Relaxed structures: Zr2Te3SeCl4

Shear strain was applied to Zr2Te3SeCl4 between [100] and [010]. The strain is the decrease of the right angle between them, in hundredths of a radian. Indices refer to the conventional cell of the ordered crystal (Cm). Only the atoms relaxed in the strained cells.

Zr2Te3SeCl4 (Cm), relaxed in HSE06 (our DFT code) (doubtful: two programs disagree under PBEsol):
{"group": "Cm", "cell": {"a": 6.63, "b": 12.663, "c": 8.117, "beta": 109.27}, "sites": [["Cl", "4b", 0.2317, 0.2209, 0.8059], ["Cl", "4b", 0.2597, 0.2815, 0.1891], ["Se", "2a", 0.1767, 0.5, 0.9008], ["Te", "2a", 0.1077, 0, 0.3101], ["Te", "2a", 0.3587, 0, 0.1111], ["Te", "2a", 0.3802, 0.5, 0.6903], ["Zr", "4b", 0.497, 0.3525, 0.9988]]}

Zr2Te3SeCl4 (Cm), relaxed in PBEsol (our DFT code) (doubtful: it relaxed to a cell whose proportions differ from the given one's by over 8%):
{"group": "Cm", "cell": {"a": 6.502, "b": 12.542, "c": 7.393, "beta": 112.0}, "sites": [["Cl", "4b", 0.2192, 0.2193, 0.784], ["Cl", "4b", 0.2725, 0.2825, 0.2112], ["Se", "2a", 0.1617, 0.5, 0.8914], ["Te", "2a", 0.1278, 0, 0.3461], ["Te", "2a", 0.3594, 0.5, 0.6533], ["Te", "2a", 0.3747, 0, 0.1215], ["Zr", "4b", 0.4966, 0.3526, 0.9986]]}

Zr2Te3SeCl4 (Cm), relaxed in r2SCAN (our DFT code) (doubtful: two programs disagree under PBEsol):
{"group": "Cm", "cell": {"a": 6.629, "b": 12.714, "c": 7.694, "beta": 112.28}, "sites": [["Cl", "4b", 0.2203, 0.2203, 0.7902], ["Cl", "4b", 0.2712, 0.2819, 0.2046], ["Se", "2a", 0.1673, 0.5, 0.8928], ["Te", "2a", 0.1315, 0, 0.3364], ["Te", "2a", 0.3571, 0.5, 0.6646], ["Te", "2a", 0.3681, 0, 0.1192], ["Zr", "4b", 0.4966, 0.3525, 0.9987]]}

Zr2Te3SeCl4 (Cm), relaxed in BEEF-vdW (VASP):
{"group": "Cm", "cell": {"a": 6.759, "b": 12.755, "c": 7.704, "beta": 113.56}, "sites": [["Cl", "4b", 0.2129, 0.2213, 0.7852], ["Cl", "4b", 0.2775, 0.2815, 0.2097], ["Se", "2a", 0.1701, 0.5, 0.8946], ["Te", "2a", 0.141, 0, 0.3401], ["Te", "2a", 0.3501, 0.5, 0.6616], ["Te", "2a", 0.3647, 0, 0.1158], ["Zr", "4b", 0.4966, 0.352, 0.999]]}

Zr2Te3SeCl4 (Cm), relaxed in r2SCAN0 (our DFT code):
{"group": "Cm", "cell": {"a": 6.619, "b": 12.645, "c": 7.8, "beta": 112.66}, "sites": [["Cl", "4b", 0.2192, 0.2203, 0.7939], ["Cl", "4b", 0.2721, 0.282, 0.2009], ["Se", "2a", 0.1669, 0.5, 0.8914], ["Te", "2a", 0.1323, 0, 0.3302], ["Te", "2a", 0.3565, 0.5, 0.671], ["Te", "2a", 0.3681, 0, 0.1203], ["Zr", "4b", 0.4968, 0.353, 0.9988]]}

Zr2Te3SeCl4 (Cm), +1.5% shear strain between [100] and [010], relaxed in HSE06 (our DFT code) (doubtful: two programs disagree under PBEsol):
10
Lattice="-3.3621 -6.3555 -0.0183 -3.2677 6.3054 -0.0178 2.8816 0.022 -7.6273" pbc="T T T"
Te -1.673 -0.036 -6.798
Cl 0.751 -2.757 -6.195
Cl 0.797 2.775 -6.184
Te -3.879 -0.038 -5.288
Te 0.05 0.009 -2.372
Cl -4.591 -2.835 -1.519
Cl -4.54 2.757 -1.506
Se -1.874 0.013 -0.773
Zr -3.36 -4.489 -0.021
Zr -3.304 4.439 -0.034

Zr2Te3SeCl4 (Cm), +1.5% shear strain between [100] and [010], relaxed in PBEsol (our DFT code) (doubtful: it relaxed to a cell whose proportions differ from the given one's by over 8%):
10
Lattice="-3.2971 -6.2962 -0.0216 -3.2045 6.2466 -0.021 2.818 0.0218 -6.8381" pbc="T T T"
Te -1.589 -0.036 -6.034
Cl 0.722 -2.718 -5.41
Cl 0.768 2.739 -5.397
Te -3.827 -0.038 -4.51
Te 0.062 0.009 -2.376
Cl -4.443 2.71 -1.502
Cl -1.197 3.505 -1.496
Se -1.894 0.013 -0.757
Zr -3.296 -4.447 -0.024
Zr -3.242 4.398 -0.038

Zr2Te3SeCl4 (Cm), +1.5% shear strain between [100] and [010], relaxed in r2SCAN (our DFT code) (doubtful: two programs disagree under PBEsol):
10
Lattice="-3.3616 -6.3821 -0.0003 -3.2672 6.3319 -0.0003 2.9194 0.0221 -7.1264" pbc="T T T"
Te -1.617 -0.035 -6.278
Cl 0.783 -2.766 -5.674
Cl 0.829 2.782 -5.665
Te -3.82 -0.039 -4.732
Te 0.032 0.009 -2.388
Cl -4.532 2.763 -1.489
Cl -1.221 3.542 -1.501
Se -1.892 0.011 -0.763
Zr -3.361 -4.506 -0.002
Zr -3.305 4.456 -0.017

Zr2Te3SeCl4 (Cm), +1.5% shear strain between [100] and [010], relaxed in BEEF-vdW (VASP):
10
Lattice="-3.4261 -6.4035 0.0218 -3.3299 6.3531 0.0212 3.0244 0.0222 -7.0791" pbc="T T T"
Zr -0.403 -4.493 -7.056
Te -1.618 -0.037 -6.232
Cl 0.863 -2.781 -5.588
Cl 0.911 2.796 -5.58
Te -3.81 -0.039 -4.633
Te 0.013 0.01 -2.39
Cl -1.312 -3.566 -1.503
Cl -1.267 3.542 -1.515
Se -1.91 0.011 -0.732
Zr -3.368 4.466 0.007

Zr2Te3SeCl4 (Cm), +1.5% shear strain between [100] and [010], relaxed in r2SCAN0 (our DFT code):
10
Lattice="-3.357 -6.3476 0.0141 -3.2628 6.2977 0.0137 2.9485 0.022 -7.201" pbc="T T T"
Te -1.592 -0.036 -6.319
Cl 0.821 -2.75 -5.749
Cl 0.867 2.766 -5.741
Te -3.775 -0.038 -4.796
Te 0.026 0.009 -2.369
Cl -4.532 2.75 -1.46
Cl -1.226 3.522 -1.486
Se -1.882 0.012 -0.771
Zr -3.356 -4.487 0.013
Zr -3.3 4.438 -0.002

Zr2Te3SeCl4 (Cm), +3% shear strain between [100] and [010], relaxed in HSE06 (our DFT code) (doubtful: two programs disagree under PBEsol):
10
Lattice="-3.4093 -6.3805 -0.0186 -3.2205 6.2804 -0.0175 2.8816 0.044 -7.6273" pbc="T T T"
Zr -0.506 -4.469 -7.641
Te -1.673 -0.073 -6.8
Cl 0.729 -2.75 -6.198
Cl 0.823 2.786 -6.178
Te -3.879 -0.076 -5.288
Te 0.048 0.017 -2.372
Cl -4.618 -2.875 -1.526
Cl -4.516 2.72 -1.5
Se -1.874 0.025 -0.772
Zr -3.276 4.415 -0.041

Zr2Te3SeCl4 (Cm), +3% shear strain between [100] and [010], relaxed in PBEsol (our DFT code) (doubtful: it relaxed to a cell whose proportions differ from the given one's by over 8%):
10
Lattice="-3.3434 -6.3209 -0.0219 -3.1582 6.2219 -0.0207 2.818 0.0436 -6.8381" pbc="T T T"
Zr -0.506 -4.427 -6.855
Te -1.59 -0.072 -6.035
Cl 0.702 -2.711 -5.415
Cl 0.793 2.752 -5.39
Te -3.827 -0.076 -4.51
Te 0.061 0.018 -2.376
Cl -4.42 2.672 -1.495
Cl -1.178 3.488 -1.506
Se -1.894 0.026 -0.755
Zr -3.215 4.374 -0.045

Zr2Te3SeCl4 (Cm), +3% shear strain between [100] and [010], relaxed in r2SCAN (our DFT code) (doubtful: two programs disagree under PBEsol):
10
Lattice="-3.4088 -6.4073 -0.0003 -3.22 6.3068 -0.0002 2.9194 0.0442 -7.1264" pbc="T T T"
Zr -0.47 -4.486 -7.122
Te -1.617 -0.07 -6.279
Cl 0.762 -2.76 -5.678
Cl 0.855 2.793 -5.659
Te -3.82 -0.078 -4.732
Te 0.03 0.018 -2.388
Cl -4.508 2.727 -1.484
Cl -1.201 3.527 -1.508
Se -1.893 0.023 -0.762
Zr -3.277 4.432 -0.024

Zr2Te3SeCl4 (Cm), +3% shear strain between [100] and [010], relaxed in BEEF-vdW (VASP):
10
Lattice="-3.4742 -6.4287 0.0221 -3.2818 6.3279 0.0209 3.0244 0.0443 -7.0791" pbc="T T T"
Zr -0.432 -4.496 -7.049
Te -1.618 -0.074 -6.233
Cl 0.84 -2.775 -5.591
Cl 0.936 2.806 -5.574
Te -3.81 -0.078 -4.634
Te 0.012 0.02 -2.39
Cl -1.335 -3.577 -1.499
Cl -1.246 3.528 -1.522
Se -1.91 0.023 -0.731
Zr -3.339 4.441 -0.001

Zr2Te3SeCl4 (Cm), +3% shear strain between [100] and [010], relaxed in r2SCAN0 (our DFT code):
10
Lattice="-3.4042 -6.3726 0.0143 -3.2156 6.2727 0.0135 2.9485 0.0439 -7.201" pbc="T T T"
Zr -0.436 -4.468 -7.181
Te -1.592 -0.071 -6.32
Cl 0.801 -2.745 -5.752
Cl 0.892 2.776 -5.735
Te -3.774 -0.077 -4.796
Te 0.025 0.018 -2.369
Cl -4.508 2.714 -1.455
Cl -1.205 3.507 -1.493
Se -1.882 0.024 -0.77
Zr -3.272 4.414 -0.009

Zr2Te3SeCl4 (Cm), +4.5% shear strain between [100] and [010], relaxed in HSE06 (our DFT code) (doubtful: two programs disagree under PBEsol):
10
Lattice="-3.4565 -6.4055 -0.0188 -3.1733 6.2554 -0.0173 2.8816 0.066 -7.6273" pbc="T T T"
Zr -0.535 -4.471 -7.635
Te -1.673 -0.109 -6.802
Cl 0.709 -2.746 -6.2
Cl 0.849 2.799 -6.171
Te -3.878 -0.113 -5.289
Te 0.046 0.025 -2.372
Cl -4.646 -2.917 -1.534
Cl -4.493 2.685 -1.496
Se -1.874 0.038 -0.77
Zr -3.248 4.39 -0.047

Zr2Te3SeCl4 (Cm), +4.5% shear strain between [100] and [010], relaxed in PBEsol (our DFT code) (doubtful: it relaxed to a cell whose proportions differ from the given one's by over 8%):
10
Lattice="-3.3897 -6.3457 -0.0222 -3.1119 6.1971 -0.0204 2.818 0.0654 -6.8381" pbc="T T T"
Zr -0.533 -4.429 -6.848
Te -1.59 -0.108 -6.038
Cl 0.684 -2.706 -5.418
Cl 0.82 2.767 -5.381
Te -3.826 -0.113 -4.511
Te 0.059 0.027 -2.375
Cl -4.398 2.635 -1.49
Cl -1.16 3.47 -1.516
Se -1.895 0.038 -0.753
Zr -3.189 4.349 -0.052

Zr2Te3SeCl4 (Cm), +4.5% shear strain between [100] and [010], relaxed in r2SCAN (our DFT code) (doubtful: two programs disagree under PBEsol):
10
Lattice="-3.456 -6.4324 -0.0003 -3.1728 6.2817 -0.0002 2.9194 0.0663 -7.1264" pbc="T T T"
Zr -0.499 -4.488 -7.115
Te -1.617 -0.105 -6.281
Cl 0.742 -2.757 -5.68
Cl 0.881 2.805 -5.652
Te -3.819 -0.116 -4.733
Te 0.029 0.027 -2.387
Cl -4.485 2.692 -1.48
Cl -1.182 3.512 -1.516
Se -1.893 0.034 -0.76
Zr -3.249 4.407 -0.031

Zr2Te3SeCl4 (Cm), +4.5% shear strain between [100] and [010], relaxed in BEEF-vdW (VASP):
10
Lattice="-3.5223 -6.4539 0.0224 -3.2337 6.3028 0.0206 3.0244 0.0665 -7.0791" pbc="T T T"
Zr -0.462 -4.498 -7.041
Te -1.619 -0.11 -6.233
Cl 0.819 -2.772 -5.593
Cl 0.962 2.818 -5.569
Te -3.81 -0.117 -4.634
Te 0.011 0.029 -2.39
Cl -1.358 -3.587 -1.495
Cl -1.225 3.514 -1.529
Se -1.911 0.035 -0.73
Zr -3.31 4.416 -0.009

Zr2Te3SeCl4 (Cm), +4.5% shear strain between [100] and [010], relaxed in r2SCAN0 (our DFT code):
10
Lattice="-3.4513 -6.3976 0.0145 -3.1685 6.2477 0.0133 2.9485 0.0659 -7.201" pbc="T T T"
Zr -0.464 -4.47 -7.175
Te -1.592 -0.107 -6.322
Cl 0.781 -2.742 -5.753
Cl 0.918 2.788 -5.729
Te -3.773 -0.115 -4.797
Te 0.023 0.027 -2.369
Cl -4.485 2.679 -1.451
Cl -1.186 3.492 -1.5
Se -1.883 0.036 -0.768
Zr -3.244 4.389 -0.016
